Relaxed structures from a DFT study of GaMe3 adsorbed on a free sheet of graphene

They can include metastable forms and reference structures, such as a clean host or a free molecule. Learned potentials proposed many of the starting structures, and made any amorphous part.

A slab (C53GaH9), relaxed in r2SCAN+rVV10 with the first atom held:
63
Lattice="12.2736 0 0 -6.1368 10.6293 0 0 0 21" pbc="T T F"
C 0 0 5.001
C 2.455 0 4.992
C 4.909 0 4.996
C 7.364 0 4.992
C 9.818 0 4.981
C 0 1.419 4.989
C 2.454 1.417 4.986
C 4.909 1.417 4.995
C 7.364 1.417 4.993
C 9.819 1.417 4.983
C -1.228 2.126 4.988
C 1.228 2.127 4.981
C 3.682 2.126 4.992
C 6.137 2.126 4.995
C 8.591 2.126 4.99
C -1.227 3.543 4.992
C 1.227 3.543 4.986
C 3.682 3.543 4.993
C 6.137 3.543 4.996
C 8.592 3.543 4.994
C -2.455 4.252 4.995
C 0 4.252 4.992
C 2.454 4.252 4.992
C 4.909 4.252 4.996
C 7.364 4.252 4.996
C -2.455 5.669 4.996
C 0 5.669 4.997
C 2.455 5.669 4.997
C 4.909 5.669 4.997
C 7.364 5.669 4.995
C -3.682 6.378 4.994
C -1.228 6.378 4.998
C 1.227 6.378 4.998
C 3.682 6.378 4.998
C 6.137 6.378 4.994
C -3.682 7.795 4.99
C -1.227 7.795 4.999
C 1.227 7.795 4.999
C 3.682 7.795 4.997
C 6.137 7.795 4.989
C -4.909 8.503 4.985
C -2.455 8.503 4.996
C 0 8.504 4.999
C 2.454 8.504 4.995
C 4.909 8.503 4.994
C -4.908 9.919 4.992
C -2.455 9.921 4.996
C 0 9.921 4.996
C 2.455 9.921 4.987
C 4.908 9.92 4.992
H 9.778 0.895 7.849
H 0.292 2.618 7.844
H 1.86 1.784 7.867
H 6.581 8.197 7.862
H -4.179 9.129 7.876
H 3.694 9.748 7.876
Ga 12.21 0.082 8.196
C 10.25 0.027 8.312
C 0.862 1.811 8.307
C -5.174 9.042 8.318
H 9.975 0.037 9.372
H 0.98 2.062 9.367
H -5.039 8.805 9.379

A slab (C53GaH9), relaxed in r2SCAN+rVV10 with the first atom held:
63
Lattice="12.2736 0 0 -6.1368 10.6293 0 0 0 21" pbc="T T F"
C 0 0 5.001
C 2.455 0 5.008
C 4.911 0 4.992
C 7.365 0 5.006
C 9.819 0 5.011
C 0.001 1.417 4.999
C 2.455 1.419 5.002
C 4.91 1.417 4.992
C 7.365 1.417 5.006
C 9.82 1.417 5.01
C -1.226 2.125 5.007
C 1.227 2.126 4.999
C 3.683 2.126 4.996
C 6.137 2.125 5.001
C 8.592 2.126 5.011
C -1.227 3.543 5.01
C 1.228 3.543 5.006
C 3.683 3.543 5.004
C 6.137 3.543 5.006
C 8.592 3.543 5.01
C -2.454 4.251 5.01
C 0 4.251 5.009
C 2.455 4.251 5.009
C 4.91 4.251 5.008
C 7.365 4.251 5.009
C -2.454 5.669 5.006
C 0.001 5.669 5.01
C 2.455 5.669 5.013
C 4.91 5.669 5.011
C 7.365 5.669 5.006
C -3.682 6.378 5
C -1.227 6.377 5.006
C 1.228 6.377 5.012
C 3.683 6.377 5.013
C 6.137 6.377 5.007
C -3.681 7.794 4.99
C -1.227 7.794 5
C 1.228 7.794 5.011
C 3.683 7.794 5.014
C 6.138 7.794 5.004
C -4.909 8.502 4.995
C -2.454 8.502 4.992
C 0.001 8.503 5.005
C 2.455 8.503 5.013
C 4.91 8.503 5.01
C -4.91 9.919 5.002
C -2.452 9.919 4.997
C 0.001 9.92 5
C 2.455 9.92 5.011
C 4.91 9.92 5.007
H 5.034 0.31 7.886
H -0.035 0.44 7.897
H 4.186 1.871 7.872
H 0.89 1.956 7.894
H -2.821 8.137 7.87
H -4.598 8.181 7.878
Ga -3.648 10.57 8.195
C 4.21 0.878 8.322
C 0.817 0.962 8.336
C -3.696 8.61 8.318
H 4.435 1.01 9.386
H 0.601 1.095 9.401
H -3.698 8.348 9.382

A slab (C53GaH9), relaxed in r2SCAN+rVV10 with the first atom held:
63
Lattice="12.2736 0 0 -6.1368 10.6293 0 0 0 21" pbc="T T F"
C 0 0 5.001
C 2.455 0 4.991
C 4.909 0 4.986
C 7.364 0 4.993
C 9.819 0 4.999
C 0 1.417 5
C 2.455 1.417 4.984
C 4.909 1.417 4.974
C 7.365 1.417 4.987
C 9.819 1.417 4.997
C -1.227 2.126 4.999
C 1.228 2.126 4.993
C 3.682 2.125 4.971
C 6.137 2.125 4.978
C 8.592 2.126 4.988
C -1.227 3.543 4.996
C 1.227 3.543 4.993
C 3.681 3.542 4.977
C 6.139 3.542 4.974
C 8.592 3.543 4.98
C -2.455 4.252 4.989
C 0 4.252 4.996
C 2.455 4.252 4.984
C 4.91 4.252 4.98
C 7.365 4.252 4.969
C -2.454 5.669 4.991
C 0 5.669 4.995
C 2.455 5.669 4.982
C 4.909 5.67 4.976
C 7.365 5.668 4.976
C -3.682 6.377 4.988
C -1.227 6.377 4.996
C 1.228 6.377 4.991
C 3.682 6.378 4.975
C 6.137 6.378 4.981
C -3.682 7.795 4.994
C -1.227 7.795 4.996
C 1.228 7.795 4.994
C 3.682 7.795 4.986
C 6.137 7.795 4.991
C -4.909 8.503 4.995
C -2.455 8.503 4.995
C 0 8.503 4.996
C 2.455 8.503 4.993
C 4.909 8.503 4.994
C -4.909 9.921 4.998
C -2.455 9.921 4.991
C 0 9.921 4.992
C 2.455 9.92 4.996
C 4.91 9.921 5
H 4.464 1.652 7.836
H 7.389 3.14 7.818
H 2.976 2.624 7.873
H 7.493 4.914 7.865
H 3.157 5.892 7.854
H 4.74 6.699 7.862
Ga 5.04 4.151 8.189
C 3.972 2.507 8.304
C 6.998 4.041 8.295
C 4.149 5.897 8.308
H 3.842 2.264 9.364
H 7.278 3.996 9.352
H 4.019 6.139 9.368
